Relaxed structures from a DFT study of these cases:
- solid Ga(hfac)(Me)2; molecular crystal, 8 formula units per primitive cell, hypothetical packing copied from the In analogue, an ordered model of a disordered crystal
- gaseous Ga(hfac)(Me)2; 8 formula units per primitive cell, hypothetical packing copied from the In analogue, an ordered model of a disordered crystal

They can include metastable forms, forms that only their symmetry keeps from distorting, and reference structures, such as a clean host or a free molecule. Many lattices were held, and may come from another functional.

The crystal (GaC7H7O2F6), relaxed in rev-vdW-DF2 with the lattice free:
{"group": "I4_1/a", "origin": 2, "cell": {"a": 19.946, "c": 10.901}, "sites": [["C", "16f", 0.0091, 0.3564, 0.7912], ["C", "16f", 0.011, 0.1159, 0.1479], ["C", "16f", 0.021, 0.0734, 0.7696], ["C", "16f", 0.0473, 0.0597, 0.6532], ["C", "16f", 0.085, 0.0021, 0.6279], ["C", "16f", 0.1172, 0.4958, 0.5003], ["C", "16f", 0.145, 0.4634, 0.0274], ["F", "16f", 0.0332, 0.3284, 0.6867], ["F", "16f", 0.0394, 0.185, 0.8371], ["F", "16f", 0.0601, 0.3581, 0.8734], ["F", "16f", 0.0888, 0.0376, 0.4156], ["F", "16f", 0.1114, 0.4322, 0.5441], ["F", "16f", 0.1837, 0.0107, 0.5059], ["Ga", "16f", 0.0653, 0.4439, 0.1241], ["H", "16f", 0.006, 0.3323, 0.1626], ["H", "16f", 0.0395, 0.0996, 0.229], ["H", "16f", 0.0409, 0.0969, 0.5812], ["H", "16f", 0.0438, 0.1142, 0.0669], ["H", "16f", 0.1314, 0.4716, 0.9307], ["H", "16f", 0.1691, 0.009, 0.9368], ["H", "16f", 0.1718, 0.069, 0.2181], ["O", "16f", 0.0213, 0.0365, 0.8647], ["O", "16f", 0.0996, 0.4539, 0.3009]]}

A free molecule (7 C, 6 F, 1 Ga, 7 H and 2 O atoms), relaxed in rev-vdW-DF2:
23
pbc="F F F"
H 0.033 0.742 2.632
H 1.595 -2.301 -1.181
H 1.841 -1.66 -2.829
H 0.485 -2.768 -2.499
H -1.695 1.518 -1.867
H -2.1 0.233 -3.038
H -0.745 1.342 -3.368
F 3.24 1.453 1.223
F 2.003 3.148 0.565
F 1.752 2.325 2.585
F -1.541 -2.457 2.386
F -3.136 -1.055 1.814
F -1.75 -0.538 3.436
O 1.107 0.793 -0.528
O -1.074 -0.991 0.002
C 0.024 0.443 1.589
C 0.962 1.007 0.716
C -0.904 -0.518 1.169
C 1.996 1.999 1.286
C -1.845 -1.141 2.22
C 1.083 -1.944 -2.085
C -1.274 0.792 -2.576
Ga -0.057 -0.422 -1.653

A free molecule (7 C, 6 F, 1 Ga, 7 H and 2 O atoms), relaxed in rev-vdW-DF2:
23
pbc="F F F"
H 0.359 -2.13 1.686
H -0.234 2.794 1.031
H -1.301 3.488 -0.221
H 0.466 3.683 -0.35
H 0.51 1.204 -3.492
H -1.257 1.008 -3.363
H -0.177 -0.356 -2.96
F -3.058 -0.848 2.026
F -3.034 -2.21 0.301
F -1.875 -2.697 2.102
F 3.428 -0.13 1.551
F 3.452 -1.492 -0.174
F 2.7 -2.191 1.767
O -1.455 0.057 -0.066
O 1.383 0.372 -0.274
C 0.217 -1.286 1.018
C -1.087 -0.895 0.691
C 1.344 -0.626 0.513
C -2.272 -1.678 1.292
C 2.744 -1.123 0.925
C -0.335 2.994 -0.045
C -0.294 0.736 -2.907
Ga -0.224 1.325 -1.049
